Relaxed structures: amorphous SiO2/HfO2 with an oxide layer of 75% Mg and 25% Po

Each slab has the added oxide between SiO2 below and HfO2 above. Learned potentials melted, quenched and relaxed it. DFT then relaxed only its middle, for up to 12 steps.

A slab (Hf24Mg6O106Po2Si24), relaxed in r2SCAN:
162
Lattice="10.5 0 0 0 10.5 0 0 0 28" pbc="T T F"
O 0.8 4.905 5.03
O 2.121 7.28 5.014
O 3.674 9.359 5.319
O 4.831 1.484 5.423
O 0.813 2.128 5.375
O 10.127 7.461 5.385
O 3.021 3.514 5.491
Si 0.868 6.426 5.598
O 6.137 9.443 5.654
Si 1.425 3.586 5.778
O 0.05 10.174 5.788
Si 4.831 10.38 5.897
Si 3.241 7.932 5.986
Si 4.372 2.923 6.179
O 5.405 4.219 6.164
O 4.287 6.705 6.17
Si 9.913 8.779 6.338
O 6.742 6.724 6.407
Si 0.687 0.964 6.525
O 8.355 8.876 6.568
Si 6.857 8.357 6.65
Si 5.452 5.758 6.777
O 1.055 6.288 7.216
O 2.126 0.716 7.268
O 1.073 3.748 7.354
O 2.691 8.242 7.503
O 4.603 10.493 7.49
O 10.264 1.556 7.749
O 4.023 2.496 7.722
O 0.096 8.623 7.801
Si 3.498 0.993 8.12
Si 1.317 7.613 8.106
O 6.269 8.581 8.136
O 5.309 5.519 8.384
Si 0.381 2.865 8.508
O 9.529 3.795 8.699
O 7.061 2.725 9.391
O 7.772 0.059 9.46
Si 7.083 9.056 9.463
O 3.515 0.717 9.699
O 1.249 7.254 9.654
Si 8.399 3.628 9.781
O 8.17 7.892 9.839
O 1.09 2.505 9.854
Si 4.971 5.768 9.975
Si 7.54 1.434 10.303
O 3.673 6.706 10.252
O 8.178 5.094 10.353
O 5.965 9.185 10.625
O 6.172 6.54 10.736
O 8.854 2.35 10.826
O 4.74 4.401 10.835
Si 7.789 6.608 10.8
Si 2.368 7.456 10.796
O 2.537 9.072 10.896
Si 3.169 0.027 11.095
Mg 0.281 1.843 11.483
O 6.563 1.087 11.568
O 2.182 0.985 11.945
Si 5.933 10.086 11.951
O 8.458 6.836 12.236
O 1.631 7.019 12.177
O 4.371 10.43 12.179
O 9.752 0.246 12.311
Si 4.916 4.272 12.46
O 1.524 3.144 12.698
Po 10.462 8.243 12.818
O 4.117 2.855 12.923
O 6.412 4.001 12.987
Si 2.671 2.059 13.146
O 4.329 5.631 13.148
O 6.691 9.546 13.207
O 9.636 4.214 13.378
Mg 6.185 2.079 13.643
Mg 7.878 5.444 13.615
Si 9.23 0.605 13.801
Po 0.957 4.812 13.813
O 8.004 1.626 14.046
O 4.247 8.214 14.08
Si 4.817 6.744 14.289
O 6.486 6.914 14.325
O 1.109 9.08 14.328
O 10.187 6.981 14.367
O 2.558 1.213 14.503
O 10.416 1.423 14.527
O 8.937 9.598 14.523
Mg 3.008 9.606 14.6
O 5.285 1.016 14.972
Mg 8.987 3.111 14.979
Hf 7.059 8.736 15.007
O 1.369 3.687 15.381
O 8.147 4.85 15.432
O 4.444 6.107 15.705
Hf 10.36 8.506 15.97
Hf 1.065 1.798 16.142
O 8.448 7.764 16.34
O 6.18 9.454 16.648
O 3.216 9.624 16.613
Hf 4.667 0.598 16.7
O 9.839 2.772 16.688
O 10.429 10.395 16.799
O 3.018 1.801 17.148
Hf 8.046 5.76 17.11
O 1.148 7.788 17.24
O 6.381 4.378 17.251
O 2.937 4.558 17.319
O 9.991 5.43 17.501
Hf 4.674 5.588 17.572
Mg 1.483 5.903 17.777
O 6.391 6.918 18.021
O 5.7 1.484 18.111
O 3.384 6.926 18.385
Hf 2.724 8.77 18.38
O 0.864 1.984 18.464
Hf 9.934 3.605 18.523
Hf 2.813 3.141 18.648
Hf 6.469 8.801 18.588
Hf 9.919 0.415 18.673
Hf 6.662 3.033 18.72
O 8.521 1.98 18.785
O 4.645 9.536 19.023
O 8.161 4.565 19.084
O 8.23 9.714 19.06
O 4.685 4.09 19.152
O 1.244 4.441 19.18
O 1.145 9.835 19.187
O 2.936 3.178 20.782
O 6.433 3.18 20.784
O 9.935 3.175 20.786
O 2.935 8.426 20.798
O 6.433 8.428 20.798
O 9.934 8.424 20.796
O 9.936 0.447 20.99
O 2.936 0.452 20.985
O 6.438 0.453 20.987
O 2.935 5.704 20.983
O 6.44 5.704 20.988
O 9.937 5.702 20.983
Hf 1.186 4.59 21.268
Hf 4.686 4.592 21.268
Hf 8.188 4.59 21.271
Hf 1.187 9.838 21.281
Hf 4.686 9.84 21.281
Hf 8.184 9.838 21.283
Hf 2.937 1.929 22.367
Hf 6.436 1.928 22.369
Hf 9.937 1.924 22.37
Hf 2.936 7.171 22.377
Hf 6.438 7.173 22.379
Hf 9.938 7.17 22.377
O 1.189 3.219 22.739
O 4.682 3.22 22.739
O 8.182 3.217 22.741
O 1.187 0.78 22.8
O 4.686 0.781 22.798
O 8.186 0.779 22.803
O 1.185 6.024 22.799
O 4.686 6.025 22.797
O 8.191 6.024 22.802
O 1.186 8.466 22.753
O 4.685 8.466 22.753
O 8.181 8.464 22.755

A slab (Hf24Mg6O106Po2Si24), relaxed in r2SCAN:
162
Lattice="10.5 0 0 0 10.5 0 0 0 28" pbc="T T F"
O 8.537 1.519 5.038
O 7.318 6.586 5.14
O 7.627 9.33 5.074
O 8.149 4.062 5.313
O 9.685 7.836 5.27
O 0.241 3.421 5.38
O 1.026 5.926 5.544
Si 9.214 2.897 5.697
O 5.529 4.662 5.685
Si 8.112 7.9 5.704
Si 7.677 0.293 5.768
O 2.837 4.144 5.932
Si 7.079 5.138 5.874
Si 0.442 7.311 6.122
O 6.146 0.677 6.202
Si 1.261 4.443 6.182
O 1.574 8.473 6.388
Si 4.309 4.074 6.61
O 4.557 2.524 6.923
O 8.451 0.153 7.186
O 9.367 2.627 7.295
O 7.882 7.853 7.325
Si 5.653 1.527 7.521
O 7.405 5.312 7.466
O 10.353 6.924 7.573
O 3.285 7.091 7.686
O 0.984 4.418 7.801
Si 2.449 8.462 7.772
O 4.376 4.827 8.045
Si 8.473 1.536 8.055
O 7.002 2.208 8.124
O 3.362 9.729 8.12
Si 7.291 6.694 8.314
O 5.745 7.101 8.462
Si 4.351 6.326 8.621
O 5.201 0.704 8.827
O 1.475 8.36 9.037
Si 0.156 7.424 9.128
Si 3.805 0.106 9.366
Si 0.728 4.516 9.38
O 9.048 1.237 9.536
O 2.733 1.27 9.588
O 7.932 6.466 9.723
O 9.914 3.696 9.861
O 0.549 6.038 9.889
O 1.99 3.792 10.119
O 9.752 8.431 10.051
O 3.897 6.289 10.195
Si 9.736 2.261 10.587
Si 2.15 2.285 10.705
O 4.197 9.739 10.697
O 0.677 1.734 11.097
Mg 7.654 6.086 11.546
Po 6.085 9.866 11.473
O 5.976 1.305 11.583
O 5.296 4.529 11.621
Si 4.594 5.98 11.612
Si 9.787 8.532 11.682
O 8.768 2.428 11.846
O 3.182 2.322 11.925
O 5.763 7.066 11.967
O 9.002 7.247 12.221
O 0.671 8.771 12.422
O 8.745 9.739 12.355
Hf 4.99 2.786 12.484
O 8.527 4.889 12.946
O 3.569 6.147 12.931
Si 8.544 3.307 13.178
O 5.313 9.702 13.35
O 7.04 2.796 13.633
Mg 4.913 7.758 13.599
Mg 9.7 6.357 13.728
Si 9.085 9.816 13.971
O 1.103 6.438 14.156
O 10.387 0.233 14.335
O 4.371 2.996 14.328
O 9.716 3.033 14.287
Si 2.658 6.186 14.343
Mg 0.991 8.702 14.331
O 7.831 0.031 14.721
O 9.472 8.389 14.719
O 6.129 5.203 14.797
O 3.224 7.759 14.796
O 6.312 7.899 14.964
Hf 6.14 3.255 15.395
Hf 6.039 10.036 15.385
O 3.178 5.267 15.534
Si 6.56 6.465 15.671
O 5.208 1.247 15.854
Po 9.918 1.683 15.853
Mg 3.271 2.043 15.902
O 8.109 6.378 16.183
O 1.612 9.068 16.317
O 1.346 1.28 16.386
Si 3.052 8.345 16.363
O 4.365 9.275 16.512
O 7.827 3.442 16.648
Mg 9.277 8.128 16.734
O 0.061 3.529 16.977
O 5.598 6.485 17
O 10.479 6.591 17.099
O 5.343 3.627 17.172
Hf 9.222 4.971 17.337
O 2.916 3.214 17.407
O 6.705 10.137 17.361
O 9.601 10.129 17.377
Hf 3.917 5.052 17.488
O 2.962 7.194 17.509
O 2.991 0.174 18.245
Hf 1.092 10.349 18.157
Hf 4.861 10.288 18.395
O 8.132 8.14 18.486
Hf 6.735 3.228 18.61
Hf 1.344 3.34 18.564
Hf 1.249 6.725 18.622
O 7.819 5.073 18.743
Hf 6.657 6.83 18.724
Hf 8.143 10.284 18.74
O 8.079 1.727 18.786
O 2.485 5.116 18.879
O 0.448 1.538 19.085
O 5.402 1.582 19.112
O 0.021 4.999 19.093
O 0.543 8.582 19.09
O 5.297 5.125 19.162
O 5.343 8.477 19.15
O 6.668 3.29 20.747
O 6.667 6.795 20.749
O 6.666 10.301 20.745
O 1.421 3.286 20.767
O 1.419 6.79 20.77
O 1.421 10.293 20.768
O 4.137 6.794 20.947
O 4.137 10.294 20.948
O 4.139 3.293 20.951
O 9.394 3.287 20.954
O 9.394 6.791 20.957
O 9.393 10.29 20.953
Hf 0.011 1.539 21.249
Hf 5.256 1.544 21.229
Hf 5.255 5.044 21.23
Hf 5.254 8.545 21.228
Hf 0.008 5.039 21.252
Hf 0.01 8.542 21.252
Hf 2.676 3.29 22.349
Hf 7.917 3.289 22.335
Hf 2.676 6.792 22.349
Hf 7.917 6.792 22.336
Hf 7.917 10.293 22.334
Hf 2.676 10.292 22.35
O 1.38 1.543 22.726
O 6.624 1.548 22.706
O 1.379 5.041 22.726
O 6.623 5.046 22.703
O 1.38 8.543 22.727
O 6.624 8.551 22.699
O 3.825 1.54 22.767
O 9.066 1.538 22.768
O 3.823 5.043 22.764
O 9.063 5.039 22.767
O 3.824 8.541 22.766
O 9.064 8.542 22.769

A slab (Hf24Mg6O106Po2Si24), relaxed in r2SCAN:
162
Lattice="10.5 0 0 0 10.5 0 0 0 28" pbc="T T F"
O 0.289 7.352 5.039
O 8.168 8.371 5.038
O 7.539 0.433 5.198
O 8.546 5.795 5.247
O 2.95 8.216 5.244
O 5.524 9.154 5.169
O 7.878 3.098 5.573
Si 9.219 7.242 5.572
Si 7.068 9.426 5.639
O 3.415 0.221 5.9
O 10.325 4.081 5.944
Si 4.06 9.236 5.899
O 9.895 1.526 5.966
Si 1.636 7.568 5.966
Si 8.265 1.59 6.075
O 1.94 2.366 6.093
Si 8.732 4.411 6.066
Si 0.412 2.685 6.509
O 2.099 6.208 6.739
Si 2.875 1.327 6.944
O 9.375 7.399 7.19
O 1.203 8.597 7.156
O 7.112 9.356 7.271
O 4.313 8.902 7.45
O 4.19 2.051 7.59
O 8.316 4.594 7.61
O 7.849 1.303 7.654
O 9.588 9.929 7.903
Si 10.303 8.498 7.953
O 1.874 0.763 8.134
O 0.317 2.795 8.138
O 5.764 4.244 8.139
O 3.12 4.274 8.164
Si 2.657 5.803 8.213
Si 8.041 10.284 8.239
Si 4.426 3.384 8.492
O 3.954 6.67 8.669
Si 7.28 4.191 8.778
Si 4.496 8.216 8.912
Si 0.987 1.769 9.169
O 1.346 5.78 9.155
O 10.489 7.995 9.496
O 7.862 2.871 9.554
O 5.932 8.263 9.571
O 7.854 0.106 9.835
O 3.451 9.078 9.88
O 10.149 1.235 9.985
O 7.218 5.28 9.956
O 4.47 2.997 10.068
Si 0.492 6.579 10.239
Si 8.545 1.594 10.268
O 1.904 2.481 10.3
O 9.64 5.827 10.707
Si 3.336 2.46 11.105
Si 8.127 5.576 11.239
Mg 6.63 8.428 11.314
Si 3.487 9.775 11.325
O 3.575 0.882 11.361
O 1.409 6.886 11.495
O 8.324 1.81 11.827
Po 10.239 9.401 11.979
O 7.435 6.76 12.072
O 4.894 9.289 12.087
O 2.27 9.238 12.262
O 3.421 3.379 12.445
O 8.198 4.418 12.421
O 8.128 9.31 12.535
O 0.019 0.431 13.074
Si 8.117 2.863 13.078
Hf 2.011 7.391 13.363
O 0.023 8.07 13.421
O 6.745 2.612 13.812
O 2.396 5.49 13.808
Si 4.717 9.242 13.751
Si 3.337 4.169 13.911
Mg 7.821 5.878 13.918
O 9.412 2.714 14.043
O 4.017 7.764 13.977
Si 7.801 8.989 14.139
O 6.208 9.004 14.274
O 3.993 10.463 14.378
O 4.747 4.819 14.562
O 8.283 7.569 14.67
Hf 9.952 1.055 14.935
O 2.782 3.138 14.999
O 8.501 10.126 15.063
Mg 2.956 1.262 15.227
O 1.561 7.772 15.345
Mg 6.272 3.649 15.352
O 7.906 4.761 15.441
O 1.23 0.408 15.502
Mg 10.047 7.649 15.451
Hf 4.538 6.624 15.768
Hf 1.851 9.306 16.645
O 3.768 8.371 16.709
O 6.107 6.399 16.825
O 9.475 1.231 16.891
O 9.899 6.316 16.951
O 10.161 8.982 16.958
O 3.262 0.438 17.079
O 6.635 0.81 17.122
Po 1.38 4.911 17.104
O 3.341 5.904 17.106
O 6.703 8.82 17.093
O 6.425 3.603 17.324
Hf 8.296 4.717 17.396
Mg 5.073 9.951 17.409
Hf 8.258 9.993 17.375
O 10.203 3.742 17.473
O 2.39 3.345 18.012
O 1.602 8.419 18.472
Hf 6.655 2.097 18.59
Hf 9.931 2.08 18.645
Hf 6.568 7.438 18.603
Hf 10.139 7.524 18.564
Hf 2.976 1.651 18.653
Hf 3.432 7.339 18.687
O 8.325 3.261 18.927
O 1.28 5.881 18.91
O 8.444 8.565 18.87
O 8.237 6.037 18.979
O 4.894 8.648 18.981
O 8.361 0.731 19.107
O 1.19 0.902 19.074
O 4.867 1.103 19.117
O 4.926 6.077 19.21
O 6.585 1.947 20.762
O 10.088 1.945 20.762
O 3.089 1.95 20.763
O 3.081 7.199 20.758
O 6.588 7.196 20.76
O 10.091 7.196 20.76
O 10.088 4.667 20.949
O 3.087 4.672 20.953
O 6.588 4.67 20.953
O 3.088 9.924 20.954
O 6.588 9.92 20.952
O 10.088 9.92 20.951
Hf 1.339 0.54 21.245
Hf 4.839 0.541 21.246
Hf 8.338 0.538 21.244
Hf 1.337 5.79 21.242
Hf 4.838 5.788 21.241
Hf 8.339 5.787 21.242
Hf 3.087 3.205 22.346
Hf 6.588 3.203 22.345
Hf 10.088 3.203 22.344
Hf 3.086 8.453 22.342
Hf 6.587 8.453 22.341
Hf 10.088 8.452 22.343
O 1.338 1.912 22.717
O 4.838 1.913 22.718
O 8.337 1.911 22.714
O 1.337 7.161 22.716
O 4.834 7.163 22.709
O 8.339 7.161 22.712
O 1.335 4.354 22.771
O 4.837 4.355 22.771
O 8.339 4.354 22.772
O 1.337 9.603 22.772
O 4.838 9.603 22.771
O 8.337 9.602 22.771

A slab (Hf24Mg6O106Po2Si24), relaxed in r2SCAN:
162
Lattice="10.5 0 0 0 10.5 0 0 0 29" pbc="T T F"
O 8.62 4.161 5.474
O 0.747 5.16 5.632
O 5.714 4.137 5.667
O 2.702 7.331 5.76
O 5.277 7.773 5.946
O 3.892 2.138 6.094
Si 7.195 4.681 6.145
O 7.341 6.293 6.083
Si 10.064 4.243 6.294
Si 2.022 5.938 6.349
O 3.81 9.864 6.271
O 3.202 4.806 6.383
Si 4.367 3.67 6.517
Si 3.845 8.242 6.514
O 0.061 2.708 6.643
O 7.486 8.92 6.732
Si 6.628 7.547 6.8
O 9.301 0.423 6.913
Si 3.911 0.792 7.052
O 9.757 8.275 7.646
Si 8.727 9.537 7.564
O 7.202 4.192 7.683
O 9.688 4.899 7.745
O 1.394 6.51 7.732
Si 9.943 1.676 7.767
O 5.21 1.019 8.048
O 2.667 0.768 8.063
O 4.679 3.568 8.106
O 3.847 7.892 8.118
O 6.277 7.185 8.367
Si 0.535 7.675 8.452
Si 8.517 4.153 8.602
O 8.979 2.593 8.719
O 1.433 8.998 8.696
O 0.371 0.977 8.899
Si 5.148 2.332 9.035
O 8.257 10.079 9.014
Si 1.675 0.043 9.1
Si 4.896 7.31 9.225
O 6.635 2.021 9.668
O 7.981 5.023 9.879
O 5.036 5.852 9.982
O 0.078 7.253 9.994
Si 7.499 0.628 10.14
O 4.114 2.344 10.293
O 4.705 8.419 10.394
O 2.726 10.423 10.379
Si 6.51 5.493 10.751
O 0.26 9.79 10.941
O 8.7 1.413 10.997
O 1.522 2.676 10.998
Si 3.417 9.127 11.085
O 6.623 10.235 11.076
O 2.271 7.981 11.217
Si 0.653 8.293 11.201
O 7.019 6.96 11.256
Mg 0.112 1.144 11.403
Si 3.106 2.475 11.544
Po 1.409 4.801 11.721
Mg 8.885 6.447 11.68
O 6.406 4.266 11.763
O 9.876 4.703 11.91
Mg 6.218 8.724 12.131
O 3.205 3.867 12.383
Po 8.166 2.885 12.525
O 0.075 7.564 12.544
O 4.084 9.501 12.513
O 3.155 1.36 12.684
O 10.282 2.001 13.099
O 1.658 9.849 13.518
Si 3.144 10.466 13.519
O 7.68 1.312 13.628
O 8.222 6.338 13.559
O 1.281 5.093 13.711
O 7.579 8.913 13.929
O 5.647 7.409 13.991
O 4.202 5.342 14.339
Mg 9.818 5.437 14.257
Si 7.267 7.359 14.348
Hf 0.977 8.116 14.377
Si 10.228 2.48 14.636
O 9.152 3.683 14.592
O 2.934 7.646 14.657
O 3.793 0.143 14.933
Si 4.337 6.848 14.871
Hf 2.784 4.214 15.024
Hf 8.268 0.027 15.1
O 1.181 2.794 15.322
O 10.029 9.177 15.272
O 10.465 6.744 15.541
O 9.766 1.377 15.747
O 7.52 7.017 15.938
O 6.714 0.765 15.976
O 3.891 2.794 16.043
O 4.78 6.775 16.431
Hf 4.902 0.697 16.498
O 2.338 5.258 16.563
Hf 9.308 7.884 16.803
O 8.418 9.71 17.086
Hf 0.854 1.809 17.21
O 4.892 9.525 17.452
Si 3.969 3.073 17.701
Hf 6.385 6.278 17.671
O 1.17 10.484 17.662
O 4.663 4.512 17.958
O 2.368 2.866 18.131
O 4.795 1.796 18.178
Hf 3.284 6.08 18.163
O 7.385 4.699 18.393
O 7.827 7.474 18.399
O 10.243 2.81 18.452
O 10.42 7.728 18.453
O 2.677 7.947 18.592
O 7.836 1.618 18.851
O 5.096 6.982 19.001
Hf 8.016 10.219 18.972
Hf 1.181 9.217 19.2
Hf 8.476 3.399 19.292
Hf 4.484 8.962 19.266
Mg 1.129 3.93 19.465
O 2.587 5.182 19.732
Mg 9.09 6.816 19.678
O 9.815 4.975 19.843
O 6.263 9.897 19.823
O 9.841 10.095 19.808
O 2.894 10.121 19.853
O 1.094 3.574 21.44
O 4.592 3.579 21.438
O 8.101 3.574 21.44
O 1.097 8.823 21.448
O 4.596 8.828 21.445
O 8.105 8.823 21.449
O 8.097 0.85 21.642
O 1.093 0.851 21.643
O 4.594 0.853 21.637
O 1.095 6.102 21.641
O 4.597 6.106 21.633
O 8.098 6.103 21.637
Hf 2.846 4.991 21.921
Hf 6.346 4.992 21.921
Hf 9.847 4.989 21.926
Hf 2.843 10.24 21.93
Hf 6.345 10.241 21.93
Hf 9.847 10.238 21.934
Hf 1.094 2.329 23.028
Hf 4.593 2.329 23.022
Hf 8.095 2.326 23.026
Hf 1.097 7.574 23.032
Hf 4.598 7.576 23.027
Hf 8.1 7.573 23.031
O 2.843 3.624 23.396
O 6.343 3.623 23.392
O 9.844 3.622 23.401
O 2.85 6.429 23.449
O 6.347 6.429 23.448
O 2.845 8.872 23.404
O 6.348 8.871 23.401
O 9.85 8.87 23.41
O 2.845 1.183 23.452
O 6.343 1.183 23.45
O 9.843 1.181 23.456
O 9.846 6.428 23.453

A slab (Hf24Mg6O106Po2Si24), relaxed in r2SCAN:
162
Lattice="10.5 0 0 0 10.5 0 0 0 28" pbc="T T F"
O 6.755 5.609 5.098
O 3.919 6.022 5.088
O 9.316 6.219 5.106
O 10.026 8.776 5.105
O 8.464 3.611 5.273
O 1.366 6.71 5.271
O 8.96 0.891 5.487
Si 8.218 5.173 5.672
Si 10.4 7.28 5.673
O 2.693 2.35 5.785
O 5.055 3.831 5.839
Si 5.292 5.45 5.772
O 0.951 0.298 5.952
Si 9.948 10.167 5.955
Si 2.692 6.386 6.123
Si 8.991 2.382 6.192
O 4.995 1.237 6.48
Si 4.161 2.634 6.457
O 0.071 2.704 6.464
Si 1.38 1.749 6.551
O 3.12 7.67 7.017
O 5.401 6.365 7.139
O 5.299 9.043 7.091
O 2.547 5.173 7.216
O 8.339 5.241 7.291
O 10.437 7.407 7.303
O 8.08 2.36 7.545
O 9.418 9.768 7.453
Si 5.199 0.071 7.606
Si 4.609 7.704 7.674
O 3.86 3.095 7.979
O 1.715 1.569 8.114
O 6.625 0.3 8.313
Si 9.597 8.398 8.303
Si 3.162 4.442 8.544
O 3.906 0.121 8.584
O 8.208 7.57 8.572
Si 8.342 5.941 8.731
Si 7.342 1.701 8.808
Si 2.698 0.953 9.23
O 9.828 5.47 9.207
O 1.762 4.113 9.32
O 4.711 7.765 9.281
O 6.259 2.687 9.384
O 4.033 5.292 9.575
O 10.41 8.638 9.623
O 7.324 5.502 9.944
O 8.478 1.345 9.95
Si 0.468 4.762 10.056
O 3.437 1.899 10.442
Si 4.243 6.688 10.374
O 1.806 0.251 10.516
O 10.277 3.569 10.889
Mg 5.382 2.473 10.975
O 0.972 5.811 11.141
O 3.018 7.339 11.171
Mg 0.378 9.313 11.267
Si 6.987 6.206 11.366
Si 8.385 1.122 11.537
O 5.346 6.297 11.499
O 7.614 7.646 11.512
Si 2.508 1.267 11.675
O 8.966 10.103 11.811
O 6.849 1.446 12.032
Si 1.839 6.718 12.117
O 1.467 2.232 12.37
Si 0.026 3.019 12.374
O 4.458 3.304 12.447
O 9.319 1.978 12.553
O 0.901 7.898 12.672
O 3.373 0.458 12.762
O 7.308 5.392 12.766
Hf 8.077 8.82 13.045
O 2.558 5.707 13.207
O 6.382 9.626 13.496
O 0.103 4.083 13.563
Po 4.556 4.73 13.734
O 9.111 7.082 13.886
O 1.146 10.055 13.9
Po 6.03 1.22 14.15
Si 7.904 6.032 14.199
Si 2.71 10.283 14.156
O 3.543 8.939 14.505
O 9.057 9.626 14.607
Hf 1.24 4.936 14.93
O 6.755 7.012 14.91
Hf 0.182 8.437 14.883
O 5.473 3.213 15.036
Mg 5.441 8.672 14.962
O 3.081 4.088 15.088
O 8.215 4.744 15.077
O 7.664 1.864 15.193
O 2.923 0.915 15.332
O 1.427 6.836 15.315
Mg 8.924 0.525 15.881
O 5.784 10.461 15.856
Mg 2.889 7.921 16.124
O 1.383 9.251 16.439
Hf 7.323 3.653 16.489
O 5.667 4.97 16.61
O 0.668 4.468 16.744
O 4.866 7.878 16.705
O 9.731 7.952 16.713
Hf 4.126 3.532 16.838
O 0.05 1.135 16.862
Hf 2.067 0.623 17.1
Hf 6.484 6.596 17.213
O 7.961 5.415 17.636
O 7.967 0.343 17.711
Hf 5.938 0.491 17.734
O 2.616 2.526 17.699
O 5.7 2.482 17.663
O 3.372 5.016 17.832
O 3.727 10.243 17.868
O 8.479 2.924 17.956
O 2.454 7.694 18.113
Hf 0.47 8.128 18.172
Hf 1.623 4.446 18.45
Hf 9.553 1.301 18.57
Hf 4.249 8.324 18.653
Mg 9.264 4.608 18.76
O 0.403 6.117 18.989
O 5.626 6.754 18.973
O 0.367 10.005 18.993
O 0.309 2.973 19.119
O 5.821 9.626 19.122
O 4.296 1.131 20.715
O 9.547 1.136 20.713
O 4.3 4.631 20.716
O 9.55 4.637 20.714
O 4.302 8.136 20.718
O 9.554 8.129 20.716
O 1.571 1.13 20.909
O 6.821 1.132 20.912
O 1.575 4.631 20.911
O 6.825 4.632 20.91
O 1.58 8.13 20.909
O 6.827 8.13 20.911
Hf 0.458 2.881 21.196
Hf 5.707 2.882 21.199
Hf 0.459 6.382 21.2
Hf 5.711 6.381 21.2
Hf 0.46 9.879 21.196
Hf 5.708 9.88 21.2
Hf 3.043 1.129 22.298
Hf 8.292 1.131 22.297
Hf 3.043 4.629 22.299
Hf 8.294 4.631 22.299
Hf 3.046 8.13 22.301
Hf 8.296 8.13 22.299
O 1.894 2.879 22.725
O 4.334 2.88 22.668
O 7.144 2.883 22.726
O 9.584 2.884 22.665
O 1.896 6.381 22.729
O 4.337 6.378 22.669
O 7.147 6.381 22.728
O 9.588 6.381 22.671
O 1.895 9.879 22.725
O 4.337 9.882 22.673
O 7.146 9.88 22.726
O 9.586 9.883 22.664

A slab (Hf24Mg6O106Po2Si24), relaxed in r2SCAN:
162
Lattice="10.5 0 0 0 10.5 0 0 0 29" pbc="T T F"
O 10.09 9.16 5.498
O 9.346 1.275 5.583
O 10.116 6.56 5.568
O 9.196 4.045 5.714
O 2.081 8.043 5.808
Si 0.441 7.893 6.08
O 7.469 5.895 6.248
Si 9.2 10.285 6.274
Si 9.087 5.543 6.359
O 4.703 9.292 6.398
O 7.614 9.796 6.371
Si 9.341 2.633 6.503
O 5.853 1.203 6.565
O 4.55 5.86 6.555
Si 3.198 8.731 6.88
Si 6.062 10.117 6.91
O 5.995 3.833 7.026
Si 6.083 5.442 7.022
O 0.166 2.857 7.405
Si 6.465 2.39 7.508
O 8.076 2.392 7.483
O 2.293 9.936 7.474
O 0.282 7.858 7.721
O 10.027 10.475 7.679
O 1.754 5.787 7.823
Si 3.392 6.002 7.756
O 9.614 5.577 7.936
O 3.493 7.612 8.033
Si 1.002 10.329 8.374
O 6.267 6.156 8.465
Si 0.398 6.431 8.532
O 6.15 9.936 8.526
O 3.85 4.76 8.726
Si 0.568 2.601 8.947
O 1.461 1.271 8.955
O 6.029 2.026 9.025
O 1.366 3.901 9.468
Si 5.823 0.525 9.683
O 0.992 9.375 9.677
O 9.917 2.275 10.028
Si 2.839 4.303 10.017
Si 6.344 6.699 9.99
O 4.287 0.588 10.138
O 0.327 6.622 10.101
O 7.624 7.726 10.493
O 5.272 7.841 10.455
O 3.311 2.967 10.803
O 6.613 10.299 10.904
O 6.606 5.458 11.021
O 2.563 5.663 10.978
Si 1.12 9.769 11.231
Si 3.522 1.363 11.324
Si 6.434 8.73 11.327
Si 1.283 6.609 11.444
O 2.254 0.351 11.557
Si 9.92 1.687 11.574
O 10.25 0.047 11.67
Po 8.584 5.813 11.739
O 8.313 1.858 11.863
O 1.328 8.237 11.927
O 0.359 2.541 12.555
O 0.345 5.957 12.571
O 4.202 1.53 12.754
O 6.337 8.51 12.859
O 8.698 4.18 13.046
Si 7.912 2.7 13.168
O 8.49 6.963 13.341
O 6.396 3.133 13.371
Mg 0.081 4.125 13.716
Po 3.003 2.978 13.888
Mg 10.124 7.887 13.985
O 8.481 1.867 14.415
O 1.84 4.762 14.4
Mg 6.693 7.376 14.373
O 4.396 4.254 14.524
Si 5.974 3.964 14.736
O 6.727 5.376 14.81
O 9.765 9.424 15.203
O 3.149 9.874 15.328
O 10.472 6.901 15.617
O 2.688 2.249 15.693
O 10.044 4.29 15.676
Mg 8.486 5.58 15.677
O 5.431 8.189 15.688
Hf 8.895 0.586 15.821
O 6.267 2.971 15.955
Si 3.912 8.677 15.989
Hf 1.408 5.49 16.135
O 7.908 7.517 16.078
Mg 1.919 0.526 16.27
O 2.803 7.471 16.279
O 10.469 1.437 16.521
O 5.277 0.806 17.119
Hf 9.718 8.172 17.074
O 7.857 1.863 17.404
Si 6.073 2.228 17.448
O 8.184 4.643 17.429
O 3.041 5.142 17.387
O 8.207 9.804 17.37
Mg 2.938 3.026 17.544
Hf 9.634 3.23 17.523
Hf 6.576 8.195 17.541
O 1.03 3.896 17.635
O 0.944 9.457 17.572
O 4.261 8.954 17.679
O 4.869 3.3 17.952
O 0.687 6.809 18.038
O 2.604 1.157 18.276
O 5.926 6.508 18.349
Hf 2.418 8.028 18.251
O 8.393 7.406 18.503
Hf 4.573 0.21 18.9
Hf 4.521 5.088 18.963
Hf 8.051 0.468 19.123
O 9.835 1.661 19.083
Hf 7.863 5.569 19.123
Hf 0.877 0.325 19.164
O 6.251 1.538 19.185
Hf 1.31 5.217 19.19
O 6.34 9.448 19.341
O 9.765 4.484 19.476
O 2.917 6.593 19.485
O 2.712 9.512 19.637
O 9.759 9.609 19.614
O 2.827 3.953 19.661
O 6.342 4.378 19.686
O 1.047 0.16 21.237
O 4.559 0.155 21.241
O 8.058 0.159 21.239
O 1.042 5.408 21.234
O 4.558 5.405 21.236
O 8.046 5.41 21.237
O 1.047 2.884 21.428
O 4.55 2.879 21.426
O 8.048 2.883 21.43
O 1.053 8.134 21.424
O 4.555 8.132 21.429
O 8.054 8.133 21.434
Hf 2.799 3.998 21.715
Hf 6.299 4.002 21.72
Hf 9.797 4.002 21.718
Hf 2.804 9.25 21.721
Hf 6.306 9.25 21.723
Hf 9.803 9.254 21.721
Hf 1.048 1.417 22.819
Hf 4.551 1.417 22.82
Hf 8.05 1.417 22.82
Hf 1.05 6.668 22.814
Hf 4.553 6.664 22.818
Hf 8.052 6.665 22.822
O 2.801 0.126 23.188
O 6.307 0.127 23.192
O 9.803 0.126 23.195
O 2.799 2.566 23.245
O 6.296 2.568 23.249
O 9.798 2.569 23.247
O 2.8 5.375 23.18
O 6.301 5.375 23.194
O 9.797 5.376 23.19
O 2.801 7.815 23.246
O 9.806 7.817 23.247
O 6.301 7.816 23.251
